Relaxed structures from a DFT study of these cases:
- Ti (P63/mmc)
- pseudomorphic Ti on Nb(100)

They can include metastable forms and reference structures, such as a clean host or a free molecule. Learned potentials proposed many of the starting structures, and made any amorphous part.

Whole layers (Nb10Ti), relaxed in r2SCAN+rVV10 with the first 2 atoms held:
11
Lattice="3.2937 0 0 0 3.2937 0 0 0 36.8" pbc="T T F"
Nb 0 0 2
Nb 1.647 1.647 3.647
Nb 0 0 5.244
Nb 1.646 1.646 6.949
Nb 3.292 3.292 8.572
Nb 1.645 1.645 10.223
Nb 3.292 3.292 11.882
Nb 1.645 1.645 13.512
Nb 3.291 3.291 15.185
Nb 1.644 1.644 16.807
Ti 3.291 3.291 18.291

Whole layers (Nb10Ti), relaxed in PBEsol with the first 2 atoms held:
11
Lattice="3.2714 0 0 0 3.2714 0 0 0 36.5509" pbc="T T F"
Nb 0 0 1.986
Nb 1.636 1.636 3.622
Nb 3.271 3.271 5.208
Nb 1.634 1.634 6.902
Nb 3.269 3.269 8.511
Nb 1.633 1.633 10.152
Nb 3.268 3.268 11.8
Nb 1.632 1.632 13.416
Nb 3.267 3.267 15.082
Nb 1.631 1.631 16.691
Ti 3.267 3.267 18.154

Whole layers (Nb10Ti), relaxed in rev-vdW-DF2 with the first 2 atoms held:
11
Lattice="3.2925 0 0 0 3.2925 0 0 0 36.7867" pbc="T T F"
Nb 0 0 1.999
Nb 1.646 1.646 3.646
Nb 0.001 0.001 5.244
Nb 1.648 1.648 6.947
Nb 0.002 0.002 8.568
Nb 1.649 1.649 10.22
Nb 0.002 0.002 11.877
Nb 1.649 1.649 13.504
Nb 0.002 0.002 15.181
Nb 1.649 1.649 16.8
Ti 0.002 0.002 18.273

Whole layers (Nb10Ti), relaxed in RPBE with the first 2 atoms held:
11
Lattice="3.3291 0 0 0 3.3291 0 0 0 37.1956" pbc="T T F"
Nb 0 0 2.022
Nb 1.665 1.665 3.686
Nb 0 0 5.3
Nb 1.665 1.665 7.021
Nb 0 0 8.66
Nb 1.664 1.664 10.329
Nb 3.329 3.329 12.004
Nb 1.664 1.664 13.651
Nb 3.328 3.328 15.344
Nb 1.664 1.664 16.981
Ti 3.328 3.328 18.48

Whole layers (Nb10Ti2, net moment 0.6 μB), relaxed in r2SCAN+rVV10 with the first 2 atoms held:
12
Lattice="3.2937 0 0 0 3.2937 0 0 0 36.8" pbc="T T F"
Nb 0 0 2
Nb 1.647 1.647 3.647
Nb 0 0 5.246
Nb 1.647 1.647 6.948
Nb 3.293 3.293 8.571
Nb 1.646 1.646 10.224
Nb 3.293 3.293 11.875
Nb 1.646 1.646 13.523
Nb 3.293 3.293 15.182
Nb 1.646 1.646 16.795
Ti 3.292 3.292 18.378
Ti 1.646 1.646 19.905

Whole layers (Nb10Ti2), relaxed in PBEsol with the first 2 atoms held:
12
Lattice="3.2714 0 0 0 3.2714 0 0 0 36.5509" pbc="T T F"
Nb 0 0 1.986
Nb 1.636 1.636 3.622
Nb 0.001 0.001 5.211
Nb 1.639 1.639 6.901
Nb 0.004 0.004 8.512
Nb 1.64 1.64 10.156
Nb 0.005 0.005 11.796
Nb 1.642 1.642 13.432
Nb 0.007 0.007 15.079
Nb 1.644 1.644 16.687
Ti 0.009 0.009 18.258
Ti 1.644 1.644 19.754

Whole layers (Nb10Ti2), relaxed in rev-vdW-DF2 with the first 2 atoms held:
12
Lattice="3.2925 0 0 0 3.2925 0 0 0 36.7867" pbc="T T F"
Nb 0 0 1.999
Nb 1.646 1.646 3.646
Nb 0 0 5.247
Nb 1.647 1.647 6.947
Nb 0 0 8.569
Nb 1.646 1.646 10.223
Nb 0 0 11.873
Nb 1.646 1.646 13.519
Nb 3.292 3.292 15.177
Nb 1.646 1.646 16.796
Ti 3.292 3.292 18.376
Ti 1.645 1.645 19.881

Whole layers (Nb10Ti2), relaxed in RPBE with the first 2 atoms held:
12
Lattice="3.3291 0 0 0 3.3291 0 0 0 37.1956" pbc="T T F"
Nb 0 0 2.022
Nb 1.665 1.665 3.686
Nb 0 0 5.302
Nb 1.665 1.665 7.02
Nb 0 0 8.659
Nb 1.664 1.664 10.331
Nb 0 0 11.997
Nb 1.664 1.664 13.663
Nb 3.329 3.329 15.34
Nb 1.664 1.664 16.969
Ti 3.329 3.329 18.585
Ti 1.664 1.664 20.123

Whole layers (Nb10Ti3, net moment 2.2 μB), relaxed in r2SCAN+rVV10 with the first 2 atoms held:
13
Lattice="3.2937 0 0 0 3.2937 0 0 0 36.8" pbc="T T F"
Nb 0 0 2
Nb 1.647 1.647 3.647
Nb 0 0 5.246
Nb 1.648 1.648 6.949
Nb 0.003 0.003 8.576
Nb 1.652 1.652 10.225
Nb 0.007 0.007 11.878
Nb 1.655 1.655 13.529
Nb 0.009 0.009 15.18
Nb 1.657 1.657 16.79
Ti 0.011 0.011 18.415
Ti 1.658 1.658 19.987
Ti 0.011 0.011 21.48

Whole layers (Nb10Ti3), relaxed in PBEsol with the first 2 atoms held:
13
Lattice="3.2714 0 0 0 3.2714 0 0 0 36.5509" pbc="T T F"
Nb 0 0 1.986
Nb 1.636 1.636 3.622
Nb 0 0 5.209
Nb 1.636 1.636 6.901
Nb 0.001 0.001 8.513
Nb 1.637 1.637 10.151
Nb 0.002 0.002 11.799
Nb 1.638 1.638 13.426
Nb 0.003 0.003 15.076
Nb 1.64 1.64 16.685
Ti 0.005 0.005 18.257
Ti 1.64 1.64 19.823
Ti 0.005 0.005 21.282

Whole layers (Nb10Ti3), relaxed in rev-vdW-DF2 with the first 2 atoms held:
13
Lattice="3.2925 0 0 0 3.2925 0 0 0 36.7867" pbc="T T F"
Nb 0 0 1.999
Nb 1.646 1.646 3.646
Nb 0 0 5.246
Nb 1.647 1.647 6.947
Nb 0.001 0.001 8.57
Nb 1.648 1.648 10.219
Nb 0.003 0.003 11.877
Nb 1.651 1.651 13.516
Nb 0.006 0.006 15.176
Nb 1.653 1.653 16.798
Ti 0.007 0.007 18.379
Ti 1.653 1.653 19.948
Ti 0.007 0.007 21.413

Whole layers (Nb10Ti3), relaxed in RPBE with the first 2 atoms held:
13
Lattice="3.3291 0 0 0 3.3291 0 0 0 37.1956" pbc="T T F"
Nb 0 0 2.022
Nb 1.665 1.665 3.686
Nb 0 0 5.301
Nb 1.664 1.664 7.021
Nb 3.328 3.328 8.661
Nb 1.662 1.662 10.327
Nb 3.326 3.326 12.002
Nb 1.66 1.66 13.658
Nb 3.324 3.324 15.338
Nb 1.659 1.659 16.969
Ti 3.323 3.323 18.58
Ti 1.659 1.659 20.209
Ti 3.323 3.323 21.713

Whole layers (Nb10Ti), relaxed in r2SCAN+rVV10 with the first 2 atoms held:
11
Lattice="3.2937 0 0 0 3.2937 0 0 0 36.8" pbc="T T F"
Nb 0 0 2
Nb 1.647 1.647 3.647
Nb 3.289 3.289 5.242
Nb 1.638 1.638 6.95
Nb 3.282 3.282 8.574
Nb 1.633 1.633 10.22
Nb 3.283 3.283 11.89
Nb 1.642 1.642 13.514
Nb 0.001 0.001 15.183
Ti 1.648 1.648 16.785
Nb 0.001 0.001 18.231

Whole layers (Nb10Ti), relaxed in PBEsol with the first 2 atoms held:
11
Lattice="3.2714 0 0 0 3.2714 0 0 0 36.5509" pbc="T T F"
Nb 0 0 1.986
Nb 1.636 1.636 3.622
Nb 3.271 3.271 5.206
Nb 1.633 1.633 6.903
Nb 3.267 3.267 8.515
Nb 1.63 1.63 10.15
Nb 3.266 3.266 11.81
Nb 1.632 1.632 13.42
Nb 3.27 3.27 15.077
Ti 1.635 1.635 16.671
Nb 3.271 3.271 18.095

Whole layers (Nb10Ti), relaxed in rev-vdW-DF2 with the first 2 atoms held:
11
Lattice="3.2925 0 0 0 3.2925 0 0 0 36.7867" pbc="T T F"
Nb 0 0 1.999
Nb 1.646 1.646 3.646
Nb 0 0 5.243
Nb 1.647 1.647 6.948
Nb 3.292 3.292 8.571
Nb 1.645 1.645 10.217
Nb 0.001 0.001 11.886
Nb 1.651 1.651 13.508
Nb 0.008 0.008 15.175
Ti 1.655 1.655 16.776
Nb 0.009 0.009 18.211

Whole layers (Nb10Ti), relaxed in RPBE with the first 2 atoms held:
11
Lattice="3.3291 0 0 0 3.3291 0 0 0 37.1956" pbc="T T F"
Nb 0 0 2.022
Nb 1.665 1.665 3.686
Nb 0 0 5.298
Nb 1.664 1.664 7.022
Nb 3.328 3.328 8.663
Nb 1.664 1.664 10.325
Nb 0 0 12.013
Nb 1.666 1.666 13.654
Nb 0.004 0.004 15.337
Ti 1.669 1.669 16.968
Nb 0.004 0.004 18.421
